Relaxed crystal structures

MnW7Se15Br (Cm), relaxed in r2SCAN+rVV10:
{"group": "Cm", "cell": {"a": 11.509, "b": 6.631, "c": 13.143, "beta": 89.43}, "sites": [["Mn", "2a", 0.9749, 0, 0.9876], ["W", "2a", 0.502, 0, -0.002], ["W", "4b", 0.2502, 0.2526, -0.0005], ["Br", "2a", 0.1764, 0, 0.1378], ["Se", "2a", 0.1542, 0, 0.8834], ["Se", "4b", 0.9205, 0.2426, 0.1195], ["Se", "4b", 0.9119, 0.2548, 0.8696], ["Se", "2a", 0.6672, 0, 0.1251], ["Se", "2a", 0.6697, 0, 0.8726], ["W", "2a", 0.1667, 0, 0.5], ["W", "4b", 0.9167, 0.25, 0.5003], ["W", "2a", 0.6666, 0, 0.5003], ["Se", "2a", 0.0013, 0, 0.3741], ["Se", "2a", -0.0012, 0, 0.6264], ["Se", "2a", 0.5013, 0, 0.3738], ["Se", "2a", 0.4987, 0, 0.6264], ["Se", "4b", 0.2516, 0.2505, 0.3741], ["Se", "4b", 0.2485, 0.2496, 0.6265]]}

MnW7Se16 (P-6m2), relaxed in r2SCAN+rVV10:
{"group": "P-6m2", "cell": {"a": 6.617, "c": 13.124}, "sites": [["Mn", "1a", 0, 0, 0], ["W", "1d", "1/3", "2/3", 0.5], ["W", "3j", 0.502, 0.498, 0], ["W", "3k", 0.8332, 0.1668, 0.5], ["Se", "2g", 0, 0, 0.3734], ["Se", "2h", "1/3", "2/3", 0.1252], ["Se", "6n", 0.5, 0.5, 0.3733], ["Se", "6n", 0.8339, 0.1661, 0.126]]}

MnW6ReSe16 (Amm2), relaxed in r2SCAN+rVV10:
{"group": "Amm2", "cell": {"a": 13.088, "b": 6.647, "c": 11.406}, "sites": [["Mn", "2a", 0, 0, -0.0031], ["Re", "2a", 0, 0, 0.5015], ["W", "4d", 0, 0.2515, 0.2493], ["Se", "4c", 0.1253, 0, 0.1648], ["Se", "8f", 0.1238, 0.2506, 0.918], ["Se", "4c", 0.1263, 0, 0.6661], ["W", "2b", 0.5, 0, 0.1669], ["W", "2b", 0.5, 0, 0.6669], ["W", "4e", 0.5, 0.2501, 0.9168], ["Se", "4c", 0.3731, 0, -0.0002], ["Se", "4c", 0.373, 0, 0.4999], ["Se", "8f", 0.3729, 0.25, 0.2499]]}

MnTaW6Se16 (Amm2), relaxed in r2SCAN+rVV10:
{"group": "Amm2", "cell": {"a": 13.086, "b": 6.621, "c": 11.497}, "sites": [["Mn", "2a", 0, 0, -0.0014], ["Ta", "2a", 0, 0, 0.4984], ["W", "4d", 0, 0.2497, 0.2502], ["Se", "4c", 0.1229, 0, 0.1608], ["Se", "8f", 0.1257, 0.2416, 0.9173], ["Se", "4c", 0.1277, 0, 0.6688], ["W", "2b", 0.5, 0, 0.1666], ["W", "2b", 0.5, 0, 0.6667], ["W", "4e", 0.5, 0.25, 0.9167], ["Se", "4c", 0.3733, 0, 0.0001], ["Se", "4c", 0.3731, 0, 0.5], ["Se", "8f", 0.3731, 0.2498, 0.2501]]}

MnTaW6Se16 (Amm2), relaxed in r2SCAN:
{"group": "Amm2", "cell": {"a": 13.631, "b": 6.654, "c": 11.557}, "sites": [["Mn", "2a", 0, 0, -0.0013], ["Ta", "2a", 0, 0, 0.4984], ["W", "4d", 0, 0.2496, 0.2502], ["Se", "4c", 0.1177, 0, 0.1609], ["Se", "8f", 0.1204, 0.2419, 0.9172], ["Se", "4c", 0.1223, 0, 0.6689], ["W", "2b", 0.5, 0, 0.1666], ["W", "2b", 0.5, 0, 0.6667], ["W", "4e", 0.5, 0.25, 0.9166], ["Se", "4c", 0.3786, 0, 0.0001], ["Se", "4c", 0.3785, 0, 0.5], ["Se", "8f", 0.3785, 0.2499, 0.2501]]}

MnVW6Se16 (Amm2), relaxed in r2SCAN+rVV10:
{"group": "Amm2", "cell": {"a": 13.05, "b": 6.608, "c": 11.439}, "sites": [["Mn", "2a", 0, 0, -0.0045], ["V", "2a", 0, 0, 0.4997], ["W", "4d", 0, 0.2506, 0.2529], ["Se", "4c", 0.1228, 0, 0.1624], ["Se", "8f", 0.1235, 0.2488, 0.9208], ["Se", "4c", 0.125, 0, 0.6662], ["W", "2b", 0.5, 0, 0.1666], ["W", "2b", 0.5, 0, 0.6667], ["W", "4e", 0.5, 0.2499, 0.9166], ["Se", "4c", 0.3726, 0, 0], ["Se", "4c", 0.3725, 0, 0.4999], ["Se", "8f", 0.3724, 0.2499, 0.25]]}

FeW7Se16 (P-6m2), relaxed in r2SCAN:
{"group": "P-6m2", "cell": {"a": 6.646, "c": 13.649}, "sites": [["Fe", "1a", 0, 0, 0], ["W", "1d", "1/3", "2/3", 0.5], ["W", "3j", 0.4992, 0.5008, 0], ["W", "3k", 0.8333, 0.1667, 0.5], ["Se", "2g", 0, 0, 0.3785], ["Se", "2h", "1/3", "2/3", 0.1218], ["Se", "6n", 0.5, 0.5, 0.3785], ["Se", "6n", 0.8353, 0.1647, 0.1189]]}

FeW7Se15S (Cm), relaxed in r2SCAN+rVV10:
{"group": "Cm", "cell": {"a": 11.448, "b": 6.585, "c": 13.069, "beta": 89.96}, "sites": [["Fe", "2a", 0.0057, 0, 0.0011], ["W", "2a", 0.4992, 0, 0.0025], ["W", "4b", 0.2474, 0.2477, 0.0027], ["S", "2a", 0.1651, 0, 0.1146], ["Se", "2a", 0.1678, 0, 0.873], ["Se", "4b", 0.9172, 0.244, 0.1259], ["Se", "4b", 0.9173, 0.2452, 0.8781], ["Se", "2a", 0.6649, 0, 0.13], ["Se", "2a", 0.6656, 0, 0.8757], ["W", "2a", 0.1668, 0, 0.5], ["W", "4b", 0.9167, 0.2499, 0.4998], ["W", "2a", 0.6667, 0, 0.4996], ["Se", "2a", 0.0005, 0, 0.3724], ["Se", "2a", 0, 0, 0.6273], ["Se", "2a", 0.5001, 0, 0.3724], ["Se", "2a", 0.5, 0, 0.6273], ["Se", "4b", 0.2502, 0.2496, 0.3723], ["Se", "4b", 0.2501, 0.2503, 0.6273]]}

FeVW6Se16 (Amm2), relaxed in r2SCAN:
{"group": "Amm2", "cell": {"a": 13.646, "b": 6.635, "c": 11.501}, "sites": [["Fe", "2a", 0, 0, -0.0052], ["V", "2a", 0, 0, 0.4985], ["W", "4d", 0, 0.2463, 0.2528], ["Se", "4c", 0.1193, 0, 0.164], ["Se", "8f", 0.1191, 0.2538, 0.9187], ["Se", "4c", 0.1184, 0, 0.6668], ["W", "2b", 0.5, 0, 0.1667], ["W", "2b", 0.5, 0, 0.6667], ["W", "4e", 0.5, 0.25, 0.9166], ["Se", "4c", 0.3784, 0, 0], ["Se", "4c", 0.3784, 0, 0.5], ["Se", "8f", 0.3783, 0.25, 0.25]]}

FeVW6Se16 (Pmm2), relaxed in r2SCAN+rVV10:
{"group": "Pmm2", "cell": {"a": 13.079, "b": 6.602, "c": 5.728}, "sites": [["Fe", "1a", 0, 0, 0.9931], ["V", "1b", 0, 0.5, 0.9944], ["W", "2g", 0, 0.2564, 0.5055], ["Se", "2e", 0.1223, 0, 0.3294], ["Se", "2f", 0.1253, 0.5, 0.3266], ["Se", "4i", 0.1248, 0.2541, 0.8375], ["W", "1c", 0.5, 0, 0.3333], ["W", "1d", 0.5, 0.5, 0.3335], ["W", "2h", 0.5, 0.25, 0.8332], ["Se", "2e", 0.3728, 0, 0.0001], ["Se", "2f", 0.3729, 0.5, 0.0001], ["Se", "4i", 0.3727, 0.2499, 0.5001]]}

MnVW4Se12 (P-6), relaxed in r2SCAN+rVV10:
{"group": "P-6", "cell": {"a": 5.736, "c": 13.005}, "sites": [["Mn", "1a", 0, 0, 0], ["V", "1c", "1/3", "2/3", 0], ["W", "1e", "2/3", "1/3", 0], ["Se", "6l", 0.3253, 0.9982, 0.1225], ["W", "3k", 0.3336, 0.0002, 0.5], ["Se", "2g", 0, 0, 0.3725], ["Se", "2h", "1/3", "2/3", 0.3722], ["Se", "2i", "2/3", "1/3", 0.372]]}

FeVW4Se12 (Pm), relaxed in r2SCAN:
{"group": "Pm", "cell": {"a": 5.757, "b": 13.511, "c": 5.779, "beta": 120.4}, "sites": [["Fe", "1a", 0.9975, 0, 0.009], ["V", "1a", 0.3324, 0, 0.6594], ["W", "1a", 0.6677, 0, 0.3289], ["Se", "2c", 0.3176, 0.1153, 0.9939], ["Se", "2c", -0.0005, 0.118, 0.3245], ["Se", "2c", 0.6776, 0.116, 0.6757], ["W", "1b", 0.3332, 0.5, 0], ["W", "1b", -0.0004, 0.5, 0.3333], ["W", "1b", 0.6664, 0.5, 0.6664], ["Se", "2c", 0.0001, 0.3774, 0.0006], ["Se", "2c", 0.3335, 0.3772, 0.6673], ["Se", "2c", 0.6667, 0.3771, 0.3339]]}

MnTiW4Se12 (P-6), relaxed in r2SCAN:
{"group": "P-6", "cell": {"a": 5.798, "c": 13.512}, "sites": [["Mn", "1a", 0, 0, 0], ["Ti", "1c", "1/3", "2/3", 0], ["W", "1e", "2/3", "1/3", 0], ["W", "3k", 0.3334, 0.0001, 0.5], ["Se", "2g", 0, 0, 0.378], ["Se", "2h", "1/3", "2/3", 0.3778], ["Se", "2i", "2/3", "1/3", 0.3778], ["Se", "6l", 0.3265, 0.004, 0.1189]]}

FeTaW6Se16 (Amm2), relaxed in r2SCAN+rVV10:
{"group": "Amm2", "cell": {"a": 13.135, "b": 6.622, "c": 11.492}, "sites": [["Fe", "2a", 0, 0, -0.002], ["Ta", "2a", 0, 0, 0.4974], ["W", "4d", 0, 0.2471, 0.2527], ["Se", "4c", 0.1236, 0, 0.1648], ["Se", "8f", 0.1274, 0.2457, 0.9164], ["Se", "4c", 0.1261, 0, 0.6694], ["W", "2b", 0.5, 0, 0.1666], ["W", "2b", 0.5, 0, 0.6666], ["W", "4e", 0.5, 0.2501, 0.9165], ["Se", "4c", 0.3737, 0, 0], ["Se", "4c", 0.3736, 0, 0.5], ["Se", "8f", 0.3735, 0.2499, 0.25]]}

MnVW4Se12 (P1), relaxed in r2SCAN+rVV10:
{"group": "P1", "cell": {"a": 5.792, "b": 5.8, "c": 12.946, "alpha": 90.19, "beta": 89.87, "gamma": 120.05}, "sites": [["Mn", "1a", 0.0119, 0.007, 0.0001], ["V", "1a", 0.3712, 0.6865, 0], ["W", "1a", 0.611, 0.3063, 0], ["Se", "1a", 0.3193, -0.0118, 0.1286], ["Se", "1a", -0.0003, 0.3358, 0.1122], ["Se", "1a", 0.6869, 0.6761, 0.1228], ["Se", "1a", 0.6874, 0.0128, 0.8773], ["Se", "1a", 0.0001, 0.6663, 0.8879], ["Se", "1a", 0.3195, 0.3332, 0.8715], ["W", "1a", 0.3335, 0.0002, 0.4998], ["W", "1a", 0, 0.3334, 0.5002], ["W", "1a", 0.6665, 0.6665, 0.5], ["Se", "1a", 0, -0.0002, 0.3728], ["Se", "1a", 0.3334, 0.6655, 0.3725], ["Se", "1a", 0.6672, 0.3328, 0.3724], ["Se", "1a", -0.0002, 0.0004, 0.6272], ["Se", "1a", 0.3333, 0.6683, 0.6273], ["Se", "1a", 0.6662, 0.3343, 0.6275]]}

MnVW4Se12 (Amm2), relaxed in r2SCAN+rVV10:
{"group": "Amm2", "cell": {"a": 12.826, "b": 9.916, "c": 5.744}, "sites": [["Mn", "2a", 0, 0, 0.0131], ["V", "2b", 0.5, 0, 0.3363], ["W", "4d", 0, 0.1621, 0.4977], ["W", "4e", 0.5, 0.1669, 0.8358], ["Se", "4c", 0.13, 0, 0.3279], ["Se", "4c", 0.3737, 0, 0.0087], ["Se", "8f", 0.1247, 0.1623, 0.8417], ["Se", "8f", 0.3732, 0.1637, 0.4999]]}
